Relaxed structures: ZnO/Cd0.125Zn0.875O on In0.125Ga0.875N(0001)

Each layer is strained to the substrate's lattice, and an alloy is one quasirandom cell.

Bulk Cd0.125Zn0.875O, strained in its (0001) plane (Cd0.125Zn0.875O), relaxed in r2SCAN+rVV10:
{"group": "Cm", "cell": {"a": 11.179, "b": 6.454, "c": 10.723, "beta": 90.0}, "sites": [["Cd", "2a", 0.167, 0, 0.1292], ["Cd", "2a", 0.3426, 0, 0.3875], ["O", "2a", 0.1591, 0, 0.3298], ["O", "2a", 0.1645, 0, 0.8138], ["O", "2a", 0.167, 0.5, 0.3127], ["O", "2a", 0.1678, 0.5, 0.8067], ["O", "2a", 0.3314, 0.5, 0.0613], ["O", "2a", 0.3314, 0, 0.5883], ["O", "2a", 0.3325, 0.5, 0.5572], ["O", "2a", 0.3448, 0, 0.0519], ["O", "4b", 0.0799, 0.2686, 0.0526], ["O", "4b", 0.0802, 0.2517, 0.5643], ["O", "4b", 0.4158, 0.2549, 0.8133], ["O", "4b", 0.4244, 0.2669, 0.3015], ["Zn", "2a", 0.1606, 0, 0.6293], ["Zn", "2a", 0.1662, 0.5, 0.1269], ["Zn", "2a", 0.1668, 0.5, 0.6236], ["Zn", "2a", 0.3308, 0.5, 0.8777], ["Zn", "2a", 0.3336, 0, 0.8685], ["Zn", "2a", 0.3351, 0.5, 0.3716], ["Zn", "4b", 0.0824, 0.2543, 0.3799], ["Zn", "4b", 0.0831, 0.2539, 0.8712], ["Zn", "4b", 0.4153, 0.2574, 0.631], ["Zn", "4b", 0.418, 0.2512, 0.1183]]}

A superlattice of the two layers (4 Cd, 48 O and 44 Zn atoms), relaxed in r2SCAN:
96
Lattice="6.454 0 0 -3.227 5.5893 0 0 0 31.7288" pbc="T T T"
O 3.227 3.712 0.58
O 1.632 0.889 0.652
O 4.822 0.889 0.652
O 0 3.701 0.894
Zn 0 1.79 1.302
Zn 3.227 1.861 1.29
Zn -1.655 4.636 1.354
Zn 1.655 4.636 1.354
O 0 1.813 3.277
O 3.227 1.844 3.258
O -1.631 4.63 3.311
O 1.631 4.63 3.311
Zn 1.621 0.908 3.918
Zn 4.833 0.908 3.918
Zn 0 3.685 3.889
Zn 3.227 3.687 3.959
O 1.618 0.903 5.882
O 4.836 0.903 5.882
O 0 3.691 5.864
O 3.227 3.691 5.912
Zn 0 1.832 6.511
Zn 3.227 1.826 6.534
Zn -1.603 4.627 6.513
Zn 1.603 4.627 6.513
O 0 1.84 8.477
O 3.227 1.835 8.495
O -1.609 4.635 8.478
O 1.609 4.635 8.478
Zn 1.607 0.906 9.119
Zn 4.846 0.906 9.119
Zn 0 3.701 9.12
Zn 3.227 3.707 9.105
O 1.606 0.931 11.083
O 4.848 0.931 11.083
O 0 3.727 11.085
O 3.227 3.732 11.065
Zn 0 1.869 11.73
Zn 3.227 1.871 11.687
Zn -1.618 4.655 11.717
Zn 1.618 4.655 11.717
O 3.227 1.896 13.646
O 0 1.885 13.703
O -1.623 4.666 13.678
O 1.623 4.666 13.678
Zn 1.633 0.947 14.287
Zn 4.821 0.947 14.287
Zn 3.227 3.735 14.336
Zn 0 3.759 14.319
O 1.729 0.909 16.236
O 4.725 0.909 16.236
O 3.227 3.731 16.313
O 0 3.875 16.273
Zn -1.632 4.693 16.94
Zn 1.631 4.693 16.94
Zn 3.227 1.884 16.998
Cd 0 1.876 17.058
O -1.73 4.767 18.902
O 1.73 4.767 18.902
O 3.227 1.889 19.001
O 0 1.806 19.211
Zn 3.227 3.76 19.644
Zn 1.645 0.947 19.722
Zn 4.809 0.947 19.722
Cd 0 3.861 19.802
O 3.227 3.736 21.633
O 1.627 0.916 21.702
O 4.827 0.916 21.702
O 0 3.726 21.96
Zn 3.227 1.884 22.327
Zn 0 1.815 22.379
Zn -1.66 4.665 22.407
Zn 1.661 4.665 22.407
O 3.227 1.891 24.291
O 0 1.855 24.364
O -1.645 4.667 24.363
O 1.645 4.667 24.363
Zn 0 3.745 24.935
Zn 1.638 0.946 24.973
Zn 4.816 0.947 24.973
Zn 3.227 3.713 25.035
O 1.734 0.908 26.919
O 4.72 0.908 26.919
O 0 3.864 26.906
O 3.227 3.718 27.006
Zn -1.621 4.684 27.601
Zn 1.621 4.684 27.601
Cd 0 1.877 27.729
Zn 3.227 1.874 27.701
O -1.727 4.753 29.569
O 1.727 4.753 29.569
O 3.227 1.873 29.694
O 0 1.783 29.884
Zn 3.227 3.75 30.313
Zn 1.644 0.925 30.407
Zn 4.81 0.925 30.407
Cd 0 3.84 30.467

A superlattice of the two layers (3 Cd, 48 O and 45 Zn atoms), relaxed in r2SCAN:
96
Lattice="6.454 0 0 -3.227 5.5893 0 0 0 31.7288" pbc="T T T"
O 3.227 1.839 0.624
O 0 1.811 0.658
O -1.63 4.631 0.673
O 1.63 4.631 0.673
Zn 1.623 0.905 1.301
Zn 4.831 0.905 1.301
Zn 0 3.687 1.264
Zn 3.227 3.685 1.318
O 0 3.692 3.245
O 1.618 0.902 3.269
O 4.836 0.902 3.269
O 3.227 3.692 3.281
Zn 0 1.834 3.901
Zn 3.227 1.83 3.919
Zn -1.607 4.624 3.902
Zn 1.607 4.624 3.902
O 0 1.841 5.871
O 3.227 1.84 5.885
O -1.612 4.635 5.872
O 1.612 4.635 5.872
Zn 1.61 0.908 6.515
Zn 4.844 0.908 6.515
Zn 0 3.703 6.515
Zn 3.227 3.707 6.513
O 1.61 0.927 8.483
O 4.844 0.927 8.483
O 0 3.724 8.483
O 3.227 3.727 8.482
Zn 0 1.863 9.126
Zn 3.227 1.861 9.112
Zn -1.613 4.655 9.126
Zn 1.612 4.655 9.126
O 0 1.882 11.096
O 3.227 1.878 11.077
O -1.611 4.671 11.096
O 1.611 4.671 11.096
Zn 1.619 0.951 11.727
Zn 4.835 0.951 11.727
Zn 0 3.743 11.75
Zn 3.227 3.735 11.728
O 1.626 0.961 13.694
O 4.828 0.961 13.694
O 0 3.748 13.727
O 3.227 3.728 13.694
Zn 0 1.868 14.331
Zn -1.629 4.687 14.328
Zn 1.629 4.687 14.328
Zn 3.227 1.881 14.38
O 0 1.772 16.288
O -1.722 4.746 16.28
O 1.722 4.746 16.28
O 3.227 1.88 16.368
Zn 1.607 0.957 17.013
Zn 4.847 0.957 17.013
Zn 3.227 3.749 17.001
Cd 0 3.762 17.097
O 1.609 0.933 19.002
O 4.845 0.933 19.002
O 3.227 3.736 18.985
O 0 3.726 19.264
Zn 3.227 1.874 19.646
Zn 0 1.823 19.73
Zn -1.653 4.679 19.716
Zn 1.653 4.679 19.716
O 3.227 1.886 21.617
O 0 1.859 21.709
O -1.643 4.671 21.681
O 1.643 4.671 21.681
Zn 1.64 0.945 22.311
Zn 4.814 0.945 22.311
Zn 0 3.753 22.27
Zn 3.227 3.715 22.354
O 0 3.867 24.244
O 1.734 0.906 24.259
O 4.72 0.906 24.259
O 3.227 3.718 24.333
Zn -1.623 4.682 24.945
Zn 1.623 4.682 24.945
Zn 3.227 1.876 25.04
Cd 0 1.879 25.068
O -1.727 4.748 26.916
O 1.727 4.748 26.916
O 3.227 1.87 27.041
O 0 1.782 27.225
Zn 3.227 3.746 27.667
Zn 1.642 0.924 27.754
Zn 4.812 0.924 27.754
Cd 0 3.836 27.821
O 1.627 0.888 29.736
O 4.827 0.888 29.736
O 3.227 3.704 29.67
O 0 3.697 29.979
Zn 0 1.788 30.41
Zn 3.227 1.849 30.376
Zn -1.655 4.635 30.439
Zn 1.655 4.635 30.439
